Relaxed point defects in NOFSr2Ca (Imm2)

Each is one defect in a periodic cell, named by the atoms that it adds and removes. Nearby atoms may have rearranged, and its site needn't be the most stable one. Unless it was free, the lattice is the bulk crystal's, which may come from another functional.

One interstitial N atom (Ca9F9N10O9Sr18, charge -1), loosely relaxed in r2SCAN:
55
Lattice="-10.7818 0 0 0 0 -10.8888 -5.3909 -7.7867 -5.4444" pbc="T T T"
Ca -10.754 -7.761 -14.767
Ca -7.102 -7.774 -14.736
O -12.576 -7.757 -12.973
O -8.922 -7.761 -12.972
O -16.138 -7.764 -12.932
Sr -5.357 -5.154 -12.782
Sr -12.569 -5.218 -12.739
Sr -8.929 -5.219 -12.741
Sr -10.751 -7.764 -11.189
Sr -10.752 -2.865 -11.211
Sr -7.187 -2.579 -11.178
Sr -3.528 -2.58 -11.173
Sr -14.365 -7.77 -11.147
Sr -7.135 -7.767 -11.148
N -14.354 -5.186 -10.957
N -7.15 -5.183 -10.96
N -10.751 -5.319 -10.88
N -10.754 -0.665 -10.798
Ca -12.584 -5.215 -9.263
Ca -8.919 -5.215 -9.264
Ca -5.362 -5.141 -9.299
Ca -9.008 0 -9.294
F -16.143 -7.771 -9.201
F -12.65 -7.76 -9.159
F -8.85 -7.757 -9.16
F -12.622 -2.747 -9.194
F -8.881 -2.743 -9.197
F -5.36 -2.559 -9.236
O -10.751 -5.18 -7.478
O -7.159 -5.096 -7.541
O -3.564 -5.095 -7.545
Sr -10.749 -7.761 -7.299
Sr -10.751 -2.588 -7.335
Sr -7.18 -2.519 -7.299
Sr -3.542 -2.521 -7.298
Sr -14.454 -7.759 -7.159
Sr -7.046 -7.76 -7.158
Sr -5.359 -4.875 -5.754
Sr -12.59 -5.174 -5.724
Sr -8.92 -5.173 -5.726
N -12.55 -7.77 -5.491
N -8.948 -7.769 -5.487
N -12.538 -2.563 -5.517
N -8.962 -2.564 -5.516
N -5.358 -2.418 -5.442
N -5.358 -7.073 -5.344
Ca -10.755 -2.586 -3.857
F -10.751 -5.188 -3.79
Ca -7.194 -2.52 -3.821
Ca -3.529 -2.52 -3.821
F -7.225 -4.97 -3.748
F -3.492 -4.964 -3.746
O -12.549 -2.638 -2.105
O -8.953 -2.638 -2.103
O -5.356 -2.555 -2.038

One interstitial N atom (Ca9F9N10O9Sr18, charge -3), loosely relaxed in r2SCAN:
55
Lattice="-10.7818 0 0 0 0 -10.8888 -5.3909 -7.7867 -5.4444" pbc="T T T"
Ca -14.378 -7.625 -14.791
Sr -12.655 -5.17 -12.857
Sr -5.316 -5.167 -12.853
F -3.594 -3.601 -12.915
Sr -8.986 -5.224 -12.763
Sr -10.721 -2.648 -11.201
Sr -7.249 -2.65 -11.201
N -10.775 -5.26 -10.979
N -7.202 -5.264 -10.98
Sr -3.593 -2.61 -10.972
N -14.379 -5.378 -10.807
F -8.985 -7.772 -9.291
Ca -12.579 -5.309 -9.325
Ca -8.988 -5.262 -9.337
Ca -5.396 -5.31 -9.325
F -5.407 -2.636 -9.251
Ca -5.436 -0.016 -9.334
Ca -1.757 -0.012 -9.333
F -8.986 -2.798 -9.248
F -12.565 -2.635 -9.25
O -10.731 -5.26 -7.591
O -7.242 -5.257 -7.596
O -14.377 -5.233 -7.575
O -10.826 -0.08 -7.551
O -7.147 -0.076 -7.55
O -3.596 -0.041 -7.567
Sr -10.774 -2.659 -7.353
Sr -7.199 -2.661 -7.353
Sr -3.595 -2.661 -7.322
Sr -8.984 -5.264 -5.798
Sr -8.987 -0.038 -5.826
Sr -5.395 -0.045 -5.784
Sr -1.795 -0.045 -5.784
Sr -12.613 -5.262 -5.702
Sr -5.36 -5.263 -5.701
N -8.986 -2.671 -5.579
N -12.544 -2.596 -5.621
N -5.43 -2.595 -5.619
N -14.379 -5.347 -4.023
Ca -3.596 -2.834 -4.025
Ca -10.755 -2.604 -3.905
Ca -7.218 -2.599 -3.903
F -10.72 -5.301 -3.832
F -7.253 -5.299 -3.83
F -10.773 -0.041 -3.85
F -7.202 -0.041 -3.85
O -8.985 -2.647 -2.148
O -12.164 -2.469 -2.141
O -5.804 -2.473 -2.142
Sr -5.399 -0.091 -1.893
Sr -1.791 -0.091 -1.89
Sr -8.987 -0.034 -1.855
N -10.834 -0.103 -0.116
N -7.142 -0.106 -0.117
N -3.597 -0.081 -0.066

One interstitial N atom (Ca9F9N10O9Sr18, charge +2, atomic moments summing to 0.6 μB), loosely relaxed in r2SCAN:
55
Lattice="-10.7818 0 0 0 0 -10.8888 -5.3909 -7.7867 -5.4444" pbc="T T T"
Ca -14.213 -7.786 -14.599
Ca -7.486 -7.783 -14.442
O -12.577 -7.784 -12.987
O -5.42 -7.786 -12.957
O -9.094 -7.784 -12.895
Sr -12.582 -5.162 -12.721
Sr -8.996 -5.161 -12.699
Sr -5.401 -5.193 -12.714
Sr -10.771 -2.663 -11.166
Sr -7.195 -2.618 -11.163
Sr -3.595 -2.622 -11.141
N -14.366 -5.208 -10.926
N -7.198 -5.203 -10.903
N -10.78 -5.135 -10.929
N -0.405 -0.001 -10.465
Ca -8.999 -5.191 -9.279
Ca -5.382 -5.193 -9.276
Ca -12.566 -5.132 -9.294
F -8.991 -7.785 -9.188
F -5.389 -7.784 -9.192
F -1.828 -2.598 -9.197
F -9.01 -2.459 -9.231
F -5.396 -2.533 -9.222
Ca -5.441 0 -9.237
Sr -14.12 -7.785 -7.598
O -14.363 -5.2 -7.512
O -10.766 -5.215 -7.497
O -7.163 -5.239 -7.467
Sr -7.264 -7.784 -7.379
Sr -10.738 -7.786 -7.268
Sr -10.796 -2.589 -7.271
Sr -7.187 -2.623 -7.278
Sr -3.606 -2.621 -7.256
Sr -12.58 -5.177 -5.72
Sr -8.985 -5.17 -5.694
Sr -5.379 -5.131 -5.717
Sr -8.995 -0.002 -5.734
Sr -5.409 -0.004 -5.702
Sr -1.796 -0.007 -5.658
N -8.919 -7.784 -5.454
N -5.39 -2.658 -5.485
N -8.977 -2.58 -5.484
N -1.812 -2.591 -5.457
Ca -7.174 -2.653 -3.853
F -14.398 -5.327 -3.789
F -10.79 -5.256 -3.778
Ca -10.773 -2.589 -3.835
Ca -3.608 -2.592 -3.831
F -7.042 -0.001 -3.844
F -7.215 -5.191 -3.749
O -8.974 -2.581 -2.071
O -5.381 -2.566 -2.053
O -1.776 -2.543 -2.023
N -10.35 -0.006 -0.448
N -7.249 -0.003 -0.059

One interstitial N atom (Ca9F9N10O9Sr18, charge -2, atomic moments summing to 0.7 μB), relaxed in r2SCAN:
55
Lattice="-10.7818 0 0 0 0 -10.8888 -5.3909 -7.7867 -5.4444" pbc="T T T"
Ca -14.383 -7.759 -14.761
F -3.611 -3.836 -13.124
Sr -12.606 -5.257 -12.832
Sr -5.375 -5.268 -12.828
Sr -8.988 -5.223 -12.76
Sr -10.752 -2.637 -11.202
Sr -7.232 -2.636 -11.195
Sr -3.605 -2.649 -11.198
N -10.766 -5.253 -10.968
N -7.202 -5.251 -10.972
N -14.379 -5.37 -10.823
Ca -12.591 -5.271 -9.335
Ca -5.39 -5.275 -9.332
Ca -8.988 -5.244 -9.331
F -12.595 -2.635 -9.29
F -5.382 -2.631 -9.287
Ca -5.405 -0.042 -9.344
Ca -1.793 -0.048 -9.346
F -8.986 -2.701 -9.243
O -10.739 -5.228 -7.574
O -7.222 -5.232 -7.575
O -3.596 -0.039 -7.567
O -14.375 -5.228 -7.544
O -10.818 -0.091 -7.54
O -7.151 -0.095 -7.539
Sr -3.595 -2.653 -7.363
Sr -10.773 -2.652 -7.337
Sr -7.192 -2.654 -7.332
Sr -8.983 -5.245 -5.776
Sr -8.984 -0.051 -5.778
Sr -5.392 -0.043 -5.778
Sr -1.8 -0.043 -5.778
Sr -12.584 -5.236 -5.737
Sr -5.379 -5.239 -5.729
N -12.557 -2.598 -5.6
N -5.409 -2.605 -5.588
N -8.984 -2.661 -5.544
N -14.356 -5.429 -3.98
Ca -3.581 -2.679 -4.024
Ca -10.769 -2.599 -3.875
Ca -7.198 -2.595 -3.869
F -10.731 -5.288 -3.824
F -7.236 -5.291 -3.822
F -10.783 -0.043 -3.841
F -7.193 -0.043 -3.84
F -3.594 -0.03 -3.843
O -8.989 -2.646 -2.128
O -12.271 -2.449 -2.114
O -5.712 -2.438 -2.096
Sr -8.988 -0.031 -1.863
Sr -5.41 -0.043 -1.885
Sr -1.782 -0.046 -1.885
N -10.805 -0.069 -0.1
N -7.178 -0.058 -0.098
N -3.599 -0.069 -0.085

One interstitial Sr atom (Ca9F9N9O9Sr19, charge +2), relaxed in r2SCAN:
55
Lattice="-10.7818 0 0 0 0 -10.8888 -5.3909 -7.7867 -5.4444" pbc="T T T"
Ca -10.8 -7.777 -14.737
Ca -7.176 -7.783 -14.737
O -12.58 -7.766 -12.936
O -5.392 -7.77 -12.939
O -8.982 -7.72 -12.93
Sr -8.984 -5.176 -12.767
Sr -12.572 -5.194 -12.734
Sr -5.397 -5.192 -12.735
Sr -3.586 -2.406 -11.506
Sr -10.794 -7.776 -11.181
Sr -7.179 -7.782 -11.188
Sr -10.764 -2.587 -11.159
Sr -7.202 -2.587 -11.161
N -14.379 -5.222 -10.932
N -10.754 -5.222 -10.934
N -7.216 -5.228 -10.935
Ca -5.796 -5.554 -9.281
Ca -12.192 -5.51 -9.275
Ca -8.989 -5.158 -9.288
Ca -8.984 -0.007 -9.279
F -8.986 -2.633 -9.223
F -12.497 -2.509 -9.225
F -5.501 -2.453 -9.234
Sr -3.635 -3.881 -9.145
O -10.748 -5.206 -7.529
O -7.209 -5.208 -7.53
O -14.361 -5.27 -7.39
Sr -10.798 -7.765 -7.26
Sr -7.17 -7.771 -7.253
Sr -10.768 -2.586 -7.262
Sr -7.193 -2.588 -7.264
Sr -3.58 -2.302 -6.922
Sr -12.568 -5.188 -5.665
Sr -8.981 -5.19 -5.689
Sr -5.386 -5.187 -5.669
Sr -8.985 -0.041 -5.731
N -12.578 -7.782 -5.49
N -5.395 -7.782 -5.486
N -8.979 -2.605 -5.487
N -12.558 -2.593 -5.43
N -5.398 -2.592 -5.437
F -10.788 -5.202 -3.767
F -7.177 -5.203 -3.77
Ca -10.761 -2.595 -3.824
Ca -7.203 -2.597 -3.826
Ca -3.591 -2.605 -3.808
F -7.133 -0.025 -3.795
F -3.591 -0.011 -3.775
F -0.057 -0.049 -3.798
F -3.593 -5.165 -3.745
O -12.546 -2.587 -2.102
O -8.982 -2.598 -2.054
O -5.413 -2.584 -2.104
Sr -8.982 -0.02 -1.809
N -3.594 -0.013 -0.052

One interstitial Sr atom (Ca9F9N9O9Sr19, charge +1, atomic moments summing to 0.4 μB), loosely relaxed in r2SCAN:
55
Lattice="-10.7818 0 0 0 0 -10.8888 -5.3909 -7.7867 -5.4444" pbc="T T T"
Ca -14.382 -7.765 -14.727
Ca -10.809 -7.726 -14.746
Ca -7.184 -7.712 -14.74
O -12.567 -7.772 -12.948
O -5.396 -7.779 -12.941
O -8.977 -7.691 -12.923
Sr -12.56 -5.181 -12.729
Sr -8.974 -5.166 -12.737
Sr -5.366 -5.186 -12.699
Sr -3.587 -2.377 -11.406
Sr -10.79 -7.784 -11.192
Sr -7.168 -7.77 -11.181
Sr -10.789 -2.591 -11.142
Sr -7.178 -2.59 -11.13
N -14.316 -5.294 -10.945
N -10.724 -5.207 -10.924
N -7.182 -5.216 -10.909
F -1.882 -2.224 -9.412
Ca -12.153 -5.585 -9.271
Ca -8.962 -5.162 -9.274
Ca -5.752 -5.585 -9.236
F -8.982 -2.621 -9.217
F -5.374 -2.362 -9.189
Sr -3.557 -3.973 -9.092
O -10.658 -5.298 -7.541
O -7.21 -5.196 -7.53
O -3.799 -5.423 -7.401
Sr -10.839 -2.627 -7.324
Sr -7.19 -2.597 -7.279
Sr -7.175 -7.767 -7.249
Sr -3.553 -2.277 -6.973
Sr -12.621 -5.16 -5.782
Sr -8.997 -5.189 -5.707
Sr -8.986 -0.07 -5.747
Sr -5.427 -5.194 -5.644
N -12.583 -7.771 -5.492
N -8.994 -7.754 -5.518
N -8.993 -2.618 -5.504
N -5.388 -2.58 -5.453
N -1.786 -2.547 -5.391
F -10.797 -5.176 -3.782
F -3.588 -5.167 -3.75
Ca -10.774 -2.605 -3.834
Ca -7.198 -2.596 -3.835
Ca -3.589 -2.602 -3.8
F -10.827 -0.089 -3.8
F -7.138 -0.11 -3.787
F -3.59 -0.013 -3.784
F -7.182 -5.172 -3.739
O -5.403 -2.6 -2.072
O -1.788 -2.577 -2.067
O -8.97 -2.623 -2.039
Sr -9.002 -0.075 -1.808
Sr -5.401 -0.003 -1.813
N -0.003 -0.003 -0.031

One interstitial Ca atom (Ca10F9N9O9Sr18, charge +2), relaxed in r2SCAN:
55
Lattice="-10.7818 0 0 0 0 -10.8888 -5.3909 -7.7867 -5.4444" pbc="T T T"
Ca -14.376 -7.785 -14.72
Ca -10.789 -7.764 -14.732
Ca -7.184 -7.76 -14.734
O -12.579 -7.765 -12.935
O -5.391 -7.764 -12.937
O -8.983 -7.746 -12.944
Sr -8.985 -5.172 -12.766
Sr -12.577 -5.187 -12.726
Sr -5.393 -5.183 -12.726
Sr -3.589 -2.424 -11.44
Sr -10.78 -7.785 -11.181
Sr -10.767 -2.591 -11.158
Sr -7.196 -2.593 -11.159
N -10.751 -5.221 -10.944
N -7.222 -5.227 -10.944
N -3.599 -5.183 -10.886
Ca -12.196 -5.466 -9.278
Ca -5.783 -5.495 -9.286
Ca -8.987 -5.162 -9.293
F -8.983 -7.786 -9.214
Ca -3.615 -3.951 -9.162
F -12.588 -2.641 -9.221
F -8.984 -2.626 -9.223
F -5.385 -2.592 -9.227
O -10.747 -5.201 -7.526
O -7.214 -5.203 -7.529
O -14.368 -5.191 -7.435
Sr -10.792 -7.767 -7.26
Sr -7.176 -7.772 -7.255
Sr -10.77 -2.579 -7.266
Sr -7.192 -2.582 -7.267
Sr -3.587 -2.371 -6.989
Sr -12.569 -5.185 -5.672
Sr -8.982 -5.184 -5.697
Sr -5.393 -5.183 -5.677
Sr -8.985 -0.027 -5.72
Sr -1.801 -0.004 -5.741
N -5.394 -7.785 -5.483
N -8.981 -2.594 -5.486
N -12.568 -2.589 -5.442
N -5.395 -2.588 -5.445
F -10.797 -5.199 -3.768
F -7.171 -5.201 -3.77
Ca -10.772 -2.587 -3.827
Ca -7.197 -2.59 -3.827
Ca -3.593 -2.591 -3.811
F -7.133 -0.001 -3.791
F -0.057 -0.018 -3.793
F -3.595 -5.17 -3.748
O -12.559 -2.586 -2.088
O -8.982 -2.581 -2.05
O -5.403 -2.582 -2.089
Sr -8.983 -0.004 -1.815
N -7.186 -0.001 -0.041
N -3.594 -0.004 -0.043

F in place of one O atom (Ca9F10N9O8Sr18, charge +1), relaxed in r2SCAN:
54
Lattice="-10.7818 0 0 0 0 -10.8888 -5.3909 -7.7867 -5.4444" pbc="T T T"
N -5.392 -7.785 -16.302
Ca -14.275 -7.785 -14.783
Ca -7.293 -7.785 -14.783
O -12.612 -7.786 -12.955
O -8.946 -7.785 -12.953
F -16.17 -7.785 -12.888
Sr -12.57 -5.182 -12.721
Sr -8.988 -5.182 -12.723
Sr -5.392 -5.122 -12.718
Sr -10.781 -2.592 -11.151
Sr -7.19 -2.595 -11.158
Sr -3.592 -2.595 -11.158
Sr -14.315 -7.785 -11.085
Sr -7.246 -7.784 -11.084
N -10.78 -5.194 -10.915
N -7.175 -5.21 -10.944
N -3.607 -5.211 -10.945
Ca -12.581 -5.184 -9.284
Ca -8.985 -5.185 -9.282
Ca -5.393 -5.185 -9.282
Ca -5.393 0 -9.293
F -8.975 -7.786 -9.22
F -8.977 -2.566 -9.213
F -5.392 -2.582 -9.224
F -1.804 -2.566 -9.214
O -14.373 -5.198 -7.506
O -10.78 -5.178 -7.498
O -7.186 -5.197 -7.506
Sr -7.18 -7.785 -7.274
Sr -10.78 -2.668 -7.274
Sr -7.18 -2.605 -7.277
Sr -3.602 -2.605 -7.277
Sr -12.58 -5.19 -5.713
Sr -8.981 -5.19 -5.713
Sr -5.39 -5.196 -5.708
Sr -5.391 -0.001 -5.725
N -12.571 -7.785 -5.492
N -8.993 -7.785 -5.492
N -8.998 -2.572 -5.502
N -5.392 -2.589 -5.469
N -1.785 -2.572 -5.501
F -14.371 -5.223 -3.769
F -10.783 -5.21 -3.78
F -7.196 -5.214 -3.771
Ca -10.782 -2.593 -3.84
Ca -7.191 -2.6 -3.838
Ca -3.594 -2.596 -3.839
F -10.782 -0.006 -3.776
F -7.198 0.001 -3.774
O -8.983 -2.585 -2.061
O -5.389 -2.609 -2.054
O -1.797 -2.585 -2.061
Sr -8.994 0.001 -1.828
Sr -5.389 -0.001 -1.849

F in place of one N atom (Ca9F10N8O9Sr18, charge +2), relaxed in r2SCAN:
54
Lattice="-10.7818 0 0 0 0 -10.8888 -5.3909 -7.7867 -5.4444" pbc="T T T"
Sr -12.58 -5.172 -12.724
Sr -8.979 -5.175 -12.724
Sr -5.392 -5.184 -12.712
Sr -10.783 -2.686 -11.139
Sr -7.181 -2.611 -11.148
Sr -3.599 -2.612 -11.148
N -14.363 -5.205 -10.916
N -10.781 -5.161 -10.931
N -7.201 -5.204 -10.912
Ca -12.575 -5.218 -9.279
Ca -8.992 -5.217 -9.279
Ca -5.391 -5.195 -9.28
Ca -5.39 -0.002 -9.28
F -5.389 -2.564 -9.22
F -9.02 -2.477 -9.237
F -1.761 -2.475 -9.236
Ca -8.835 -0.004 -9.169
Ca -1.946 -0.003 -9.168
O -10.781 -0.002 -7.625
O -14.408 -5.243 -7.462
O -10.779 -5.207 -7.508
O -7.148 -5.243 -7.463
O -7.183 -0.002 -7.521
O -3.596 -0.002 -7.521
Sr -7.253 -7.786 -7.349
Sr -10.78 -2.608 -7.269
Sr -7.193 -2.618 -7.281
Sr -3.587 -2.616 -7.279
Sr -12.57 -5.186 -5.704
Sr -8.988 -5.189 -5.706
Sr -5.388 -5.113 -5.691
Sr -9.005 -0.008 -5.713
Sr -5.388 -0.005 -5.727
Sr -1.777 -0.006 -5.716
N -8.972 -2.592 -5.469
N -5.392 -2.635 -5.489
N -1.808 -2.591 -5.469
F -14.409 -5.318 -3.791
F -7.154 -5.318 -3.794
F -10.781 -5.234 -3.779
Ca -10.782 -2.594 -3.835
Ca -7.184 -2.574 -3.836
Ca -3.602 -2.573 -3.837
F -7.191 -0.002 -3.762
F -3.589 -0.005 -3.761
F -10.784 -0.005 -3.739
O -5.389 -2.582 -2.063
O -9.017 -2.545 -2.017
O -1.762 -2.545 -2.019
Sr -8.922 -0.001 -1.906
Sr -5.388 -0.002 -1.827
F -0.001 -0.002 -0.095
N -7.257 -0.004 -0.046
N -3.523 -0.003 -0.043

F in place of one Sr atom (Ca9F10N9O9Sr17, charge -1), relaxed in r2SCAN:
54
Lattice="-10.7818 0 0 0 0 -10.8888 -5.3909 -7.7867 -5.4444" pbc="T T T"
Ca -14.316 -7.733 -14.685
Ca -10.784 -7.748 -14.745
Ca -7.253 -7.744 -14.679
O -5.392 -7.776 -12.974
O -12.59 -7.75 -13.003
O -8.98 -7.746 -12.999
Sr -5.395 -5.176 -12.827
Sr -12.579 -5.142 -12.732
Sr -8.987 -5.145 -12.73
Sr -14.363 -7.782 -11.182
Sr -10.79 -7.718 -11.194
Sr -10.784 -2.655 -11.166
Sr -7.192 -2.574 -11.18
Sr -3.597 -2.572 -11.18
N -7.181 -5.175 -10.995
N -3.603 -5.172 -10.997
N -10.779 -5.097 -10.931
N -10.786 -0.369 -10.876
Ca -12.609 -5.161 -9.296
Ca -8.96 -5.161 -9.291
Ca -5.395 -5.177 -9.296
F -12.619 -7.716 -9.196
F -8.947 -7.715 -9.197
F -5.394 -7.743 -9.21
F -8.941 -2.562 -9.212
F -5.393 -2.578 -9.224
F -1.844 -2.569 -9.215
O -14.237 -5.2 -7.68
O -7.322 -5.198 -7.681
O -10.779 -5.171 -7.496
Sr -14.383 -7.676 -7.284
Sr -10.779 -7.721 -7.292
Sr -7.183 -7.674 -7.279
Sr -10.784 -2.603 -7.295
Sr -7.109 -2.695 -7.21
Sr -3.678 -2.701 -7.21
Sr -12.671 -5.162 -5.724
Sr -8.885 -5.156 -5.723
Sr -1.816 0 -5.737
N -12.61 -7.756 -5.498
N -8.956 -7.754 -5.492
N -8.99 -2.569 -5.498
N -1.8 -2.575 -5.497
N -5.39 -2.324 -5.434
F -5.443 -6.592 -5.007
Ca -10.787 -2.576 -3.858
Ca -7.148 -2.612 -3.867
Ca -3.642 -2.61 -3.863
F -10.785 -5.179 -3.797
F -14.22 -5.154 -3.675
F -7.35 -5.111 -3.668
O -5.392 -2.556 -2.066
O -9.004 -2.524 -2.054
O -1.781 -2.531 -2.054

F in place of one Sr atom (Ca9F10N9O9Sr17, charge -3), relaxed in r2SCAN:
54
Lattice="-10.7818 0 0 0 0 -10.8888 -5.3909 -7.7867 -5.4444" pbc="T T T"
F -6.783 -6.265 -13.365
O -12.534 -7.764 -12.927
Sr -8.774 -5.177 -12.755
Sr -12.648 -5.198 -12.666
Sr -6.986 -7.571 -11.377
Sr -14.39 -7.721 -11.219
Sr -7.095 -2.703 -11.212
Sr -3.662 -2.713 -11.226
Sr -10.745 -2.646 -11.156
Sr -10.725 -7.748 -11.139
N -10.776 -5.184 -10.906
N -7.167 -0.021 -10.875
N -3.573 -0.012 -10.879
N -14.245 -5.176 -10.721
N -7.286 -5.138 -10.64
Ca -5.378 -5.188 -9.29
Ca -1.726 -0.147 -9.257
F -16.154 -7.762 -9.209
F -12.553 -7.757 -9.175
F -9.004 -7.774 -9.163
Ca -12.547 -5.194 -9.228
Ca -9.007 -5.201 -9.231
F -12.553 -2.611 -9.202
F -8.968 -2.633 -9.22
F -5.374 -2.593 -9.205
Ca -8.996 -0.043 -9.23
Ca -5.361 -0.033 -9.222
O -10.522 -0.433 -7.569
O -3.668 -0.095 -7.471
O -10.807 -5.234 -7.445
O -14.373 -5.197 -7.35
O -7.198 -5.184 -7.332
Sr -14.358 -7.755 -7.218
Sr -10.771 -7.756 -7.218
Sr -7.19 -7.758 -7.242
Sr -10.762 -2.7 -7.217
Sr -7.196 -2.606 -7.237
Sr -3.58 -2.613 -7.219
Sr -9.02 -5.194 -5.667
Sr -12.596 -5.197 -5.633
Sr -5.441 -5.186 -5.48
N -5.372 -2.553 -5.49
N -9.005 -2.506 -5.453
N -1.79 -2.586 -5.437
F -7.408 -4.65 -4.077
F -14.266 -5.15 -3.808
Ca -3.618 -2.562 -3.807
Ca -10.78 -2.536 -3.832
Ca -7.164 -2.48 -3.827
F -10.77 -5.178 -3.711
O -5.367 -2.355 -2.109
O -12.575 -2.596 -2.029
O -8.962 -2.569 -2.023
N -10.765 -0.029 -0.054

F in place of one Sr atom (Ca9F10N9O9Sr17, charge -2, atomic moments summing to 0.7 μB), relaxed in r2SCAN:
54
Lattice="-10.7818 0 0 0 0 -10.8888 -5.3909 -7.7867 -5.4444" pbc="T T T"
F -5.417 -6.204 -15.051
Ca -10.787 -7.754 -14.755
Ca -14.451 -7.662 -14.752
Ca -7.129 -7.696 -14.747
O -8.974 -7.755 -13.003
O -12.588 -7.749 -13.004
Sr -5.399 -5.158 -12.875
Sr -12.566 -5.181 -12.72
Sr -9.003 -5.186 -12.718
Sr -10.784 -7.748 -11.193
Sr -10.787 -2.695 -11.198
Sr -7.215 -2.568 -11.186
Sr -3.582 -2.573 -11.189
N -7.191 -5.173 -11.003
N -3.594 -5.172 -11.003
N -10.784 -0.42 -10.992
N -10.783 -5.163 -10.915
Ca -12.605 -5.173 -9.298
Ca -8.965 -5.173 -9.296
Ca -5.394 -5.193 -9.312
F -5.393 -7.755 -9.237
F -12.611 -7.728 -9.215
F -8.955 -7.73 -9.216
F -8.953 -2.66 -9.233
F -5.395 -2.582 -9.245
F -1.837 -2.636 -9.236
O -14.255 -5.21 -7.691
O -7.305 -5.211 -7.694
O -10.778 -5.199 -7.506
O -10.78 -0.11 -7.448
Sr -14.397 -7.708 -7.292
Sr -10.781 -7.741 -7.297
Sr -7.171 -7.709 -7.293
Sr -10.783 -2.623 -7.314
Sr -7.118 -2.689 -7.235
Sr -3.668 -2.698 -7.235
Sr -8.981 -0.008 -5.758
Sr -1.803 -0.01 -5.756
Sr -12.676 -5.164 -5.743
Sr -8.872 -5.165 -5.737
N -8.963 -7.752 -5.512
N -12.604 -7.749 -5.514
N -8.993 -2.572 -5.523
N -1.797 -2.575 -5.519
N -5.391 -2.345 -5.469
Ca -10.785 -2.6 -3.876
Ca -7.166 -2.61 -3.883
Ca -3.625 -2.626 -3.883
F -10.785 -5.181 -3.808
F -14.052 -4.954 -3.676
F -7.521 -4.912 -3.665
O -5.395 -2.553 -2.06
O -1.787 -2.553 -2.082
O -9.002 -2.546 -2.081

F in place of one Ca atom (Ca8F10N9O9Sr18, charge -1), relaxed in r2SCAN:
54
Lattice="-10.7818 0 0 0 0 -10.8888 -5.3909 -7.7867 -5.4444" pbc="T T T"
Ca -14.404 -7.771 -14.71
Ca -7.157 -7.772 -14.707
O -5.387 -7.756 -12.98
O -12.557 -7.766 -12.947
O -8.997 -7.767 -12.945
Sr -12.512 -5.188 -12.904
Sr -9.047 -5.193 -12.909
Sr -5.387 -5.195 -12.606
Sr -10.78 -7.779 -11.159
Sr -10.778 -2.567 -11.182
Sr -7.219 -2.621 -11.089
Sr -3.562 -2.622 -11.088
Sr -14.401 -7.676 -11.034
Sr -7.162 -7.685 -11.037
N -13.817 -5.122 -11.008
N -7.747 -5.126 -11.003
N -10.77 -5.148 -10.913
F -5.399 -6.163 -10.513
Ca -5.389 -0.055 -9.269
F -12.536 -7.782 -9.174
F -12.532 -2.551 -9.172
F -9.025 -2.553 -9.169
F -5.39 -2.373 -9.215
Ca -12.536 -5.156 -9.13
Ca -9.023 -5.154 -9.122
O -10.779 -5.181 -7.452
O -14.158 -5.161 -7.36
O -7.397 -5.161 -7.359
Sr -14.388 -7.723 -7.29
Sr -7.17 -7.722 -7.292
Sr -7.185 -2.599 -7.271
Sr -3.59 -2.602 -7.275
Sr -10.779 -2.516 -7.209
Sr -5.387 -5.167 -5.864
Sr -12.55 -5.183 -5.654
Sr -9.006 -5.183 -5.654
N -5.389 -7.759 -5.48
N -8.967 -2.564 -5.457
N -5.387 -2.568 -5.453
N -1.814 -2.569 -5.457
F -10.779 -5.146 -3.825
Ca -10.78 -2.587 -3.819
Ca -7.188 -2.586 -3.822
Ca -3.591 -2.586 -3.817
F -7.123 -5.177 -3.716
F -3.653 -5.178 -3.716
F -3.632 -0.002 -3.732
F -10.779 -0.391 -3.567
O -8.969 -2.587 -2.062
O -1.805 -2.586 -2.058
O -5.39 -2.658 -1.951
Sr -5.385 -0.028 -1.771
N -7.196 -0.021 -0.014
N -3.578 -0.016 -0.013

F in place of one Ca atom (Ca8F10N9O9Sr18, charge -3), relaxed in r2SCAN:
54
Lattice="-10.7818 0 0 0 0 -10.8888 -5.3909 -7.7867 -5.4444" pbc="T T T"
Ca -14.387 -7.736 -14.752
Ca -7.178 -7.733 -14.751
O -12.561 -7.773 -12.956
O -8.989 -7.774 -12.954
O -5.384 -7.761 -12.917
Sr -12.531 -5.179 -12.765
Sr -9.027 -5.182 -12.766
Sr -5.389 -5.17 -12.611
Sr -10.778 -7.769 -11.178
Sr -10.781 -2.57 -11.186
Sr -14.395 -7.723 -11.115
Sr -7.16 -7.72 -11.115
N -14.185 -5.16 -11.116
N -7.377 -5.156 -11.115
Sr -7.177 -2.625 -11.14
Sr -3.603 -2.63 -11.138
N -10.78 -5.17 -10.927
N -10.779 -0.033 -10.86
Ca -12.619 -5.149 -9.296
Ca -8.938 -5.148 -9.292
Ca -5.391 -0.013 -9.287
F -8.991 -2.545 -9.234
F -1.787 -2.545 -9.235
F -5.388 -2.311 -9.229
F -5.389 -6.34 -8.048
O -10.78 -5.183 -7.504
Sr -14.41 -7.712 -7.353
Sr -7.147 -7.712 -7.353
O -13.988 -5.016 -7.386
O -7.57 -5.016 -7.383
Sr -10.779 -7.758 -7.27
Sr -10.779 -2.578 -7.266
Sr -7.2 -2.608 -7.31
Sr -3.575 -2.609 -7.306
Sr -5.387 -5.199 -6.019
Sr -12.513 -5.178 -5.674
Sr -9.047 -5.182 -5.673
N -12.575 -7.783 -5.485
N -8.981 -7.782 -5.485
N -8.966 -2.58 -5.492
N -5.391 -2.579 -5.501
N -1.811 -2.58 -5.49
F -10.777 -0.47 -4.023
Ca -10.781 -2.628 -3.864
Ca -7.182 -2.635 -3.868
Ca -3.598 -2.638 -3.87
F -10.78 -5.153 -3.777
F -7.17 -5.171 -3.815
F -3.609 -5.17 -3.815
F -7.178 -0.01 -3.778
F -3.597 -0.011 -3.778
O -8.986 -2.554 -2.077
O -5.388 -2.572 -2.054
O -1.793 -2.552 -2.076
